Relaxed surfaces of SbCu3Se4 (I-42m)

Miller indices refer to the conventional cell with roughly a = 5.7 Å, c = 11.2 Å. A slab's termination, or an adsorbate's site, needn't be the most stable one. Unless it was free, the lattice is the bulk crystal's, which may come from another functional.

A (102) slab (18 Cu, 6 Sb and 24 Se atoms), relaxed in r2SCAN:
48
Lattice="5.6656 0 0 0 15.9894 0 0 0 24.5361" pbc="T T F"
Sb 5.412 15.96 7.074
Se 1.445 1.911 7.238
Se 1.247 10.073 7.233
Se 1.458 14.036 7.214
Se 1.377 5.931 7.278
Cu 0.309 12.092 7.796
Cu 0.399 3.876 7.897
Cu 0.471 8.027 7.85
Cu 2.649 10.004 9.099
Se 4.043 11.999 9.119
Cu 2.746 1.83 9.219
Se 4.276 8.205 9.243
Cu 2.753 14.074 9.218
Se 4.234 3.739 9.319
Sb 2.852 5.967 9.338
Se 4.22 15.953 9.418
Se 1.326 1.977 11.165
Cu 5.591 8.004 11.241
Se 1.497 9.845 11.242
Sb 5.622 11.962 11.227
Cu 5.615 3.971 11.27
Se 1.488 14.08 11.277
Cu 0.031 15.969 11.293
Se 1.257 5.99 11.426
Se 4.09 7.956 13.11
Cu 2.864 13.967 13.243
Sb 2.789 1.984 13.31
Se 4.33 4.101 13.294
Cu 2.758 5.943 13.295
Cu 2.782 9.976 13.266
Se 4.321 15.856 13.259
Se 4.159 11.97 13.371
Se 1.387 13.983 15.118
Sb 0.02 7.98 15.198
Se 1.401 10.207 15.218
Se 1.443 5.742 15.293
Cu 5.578 12.117 15.318
Cu 5.585 15.862 15.318
Se 1.211 1.948 15.417
Cu 5.482 3.943 15.437
Cu 3.231 10.071 16.639
Cu 3.142 1.854 16.74
Cu 3.303 5.92 16.686
Se 4.079 3.874 17.303
Se 4.21 8.016 17.258
Se 4.278 12.036 17.298
Se 4.29 15.9 17.322
Sb 2.579 13.976 17.463

A (110) slab (9 Cu, 3 Sb and 12 Se atoms), relaxed in r2SCAN with the first 8 atoms held:
24
Lattice="6.9185 0 0 -2.279 6.5324 0 0 0 24.4211" pbc="T T F"
Se 5.69 0.873 11.146
Cu 3.459 0 11.272
Cu -1.139 3.266 11.272
Se 1.091 4.139 11.398
Sb 0 0 13.275
Se 2.461 0.863 13.275
Cu 2.32 3.266 13.275
Se 4.636 3.924 13.275
Se 5.676 0.883 7.194
Se 1.136 4.107 7.185
Cu -0.831 3.032 7.833
Cu 1.503 6.319 7.833
Cu 6.781 0.098 9.085
Se 2.217 0.645 9.319
Sb 2.323 3.264 9.268
Se 4.761 4.227 9.319
Se 1.121 4.118 15.153
Cu 3.416 0.003 15.335
Cu 5.762 3.306 15.335
Se 5.642 0.907 15.386
Cu -1.96 6.306 16.725
Se 2.357 0.793 17.309
Se 4.667 4.045 17.309
Sb 2.158 3.381 17.449

A (112) slab (12 Cu, 4 Sb and 16 Se atoms), relaxed in r2SCAN with the first 16 atoms held:
32
Lattice="6.9185 0 0 0 8.0123 0 0 0 24.9513" pbc="T T F"
Sb 2.279 0 10.406
Cu 5.738 2.003 10.406
Cu 2.279 4.006 10.406
Cu 5.738 6.009 10.406
Se 6.882 4.006 11.064
Se 6.736 0 11.269
Se 3.508 2.129 11.279
Se 3.508 5.884 11.279
Cu 6.878 0 13.672
Cu 3.418 2.003 13.672
Sb 6.878 4.006 13.672
Cu 3.418 6.009 13.672
Se 4.562 0 14.33
Se 1.188 1.877 14.545
Se 4.416 4.006 14.535
Se 1.188 6.135 14.545
Sb 4.607 4.006 6.785
Se 2.25 0 7.679
Cu 4.57 0 7.694
Cu 1.135 2.029 7.681
Cu 1.135 5.983 7.681
Se 5.759 1.986 7.981
Se 2.292 4.006 7.979
Se 5.759 6.027 7.981
Sb 4.582 0 16.944
Cu 1.141 2.048 16.968
Cu 4.499 4.006 16.977
Cu 1.141 5.965 16.968
Se 2.247 4.006 17.586
Se 2.148 0 17.731
Se 5.778 2.099 17.77
Se 5.778 5.914 17.77

A (111) slab (18 Cu, 6 Sb and 24 Se atoms), relaxed in r2SCAN with the first 19 atoms held:
48
Lattice="8.0123 0 0 -4.0062 11.9714 0 0 0 25.2197" pbc="T T F"
Se 4.006 3.183 10.529
Sb 0 10.631 10.915
Cu 4.006 10.631 10.915
Se 1.877 0.08 11.42
Se 6.135 0.08 11.42
Cu -2.003 7.303 11.859
Cu 2.003 7.303 11.859
Se 4.006 8.582 12.18
Se 0 8.498 12.417
Sb 0 3.975 12.803
Cu 4.006 3.975 12.803
Se 2.129 5.395 13.307
Se 5.884 5.395 13.307
Cu 2.003 0.647 13.747
Cu 6.009 0.647 13.747
Se 4.006 1.926 14.068
Se 0 1.842 14.304
Cu 0 9.29 14.69
Sb 4.006 9.29 14.69
Sb 4.006 11.963 6.852
Se 2.002 1.477 7.551
Se 6.011 1.477 7.551
Cu 4.006 0.266 7.747
Se 0 9.935 8.337
Se 4.006 9.984 8.602
Cu -2.015 8.793 8.657
Cu 2.015 8.793 8.657
Sb 4.006 5.093 8.763
Se -1.989 6.631 9.532
Se 1.989 6.631 9.532
Cu 0 5.394 9.64
Cu 2.028 1.933 9.881
Cu 5.985 1.933 9.881
Se 0 3.16 10.298
Se -1.855 10.71 15.18
Se 1.855 10.71 15.18
Cu -1.944 6.072 15.622
Cu 1.944 6.072 15.622
Se 0 7.312 15.94
Se 4.006 7.204 16.126
Sb 4.006 2.812 16.538
Cu 0 2.633 16.65
Se 1.877 4.127 17.024
Se 6.135 4.127 17.024
Cu -2.007 11.949 17.136
Cu 2.007 11.949 17.136
Se 0 0.693 17.949
Se 4.006 0.732 18.028
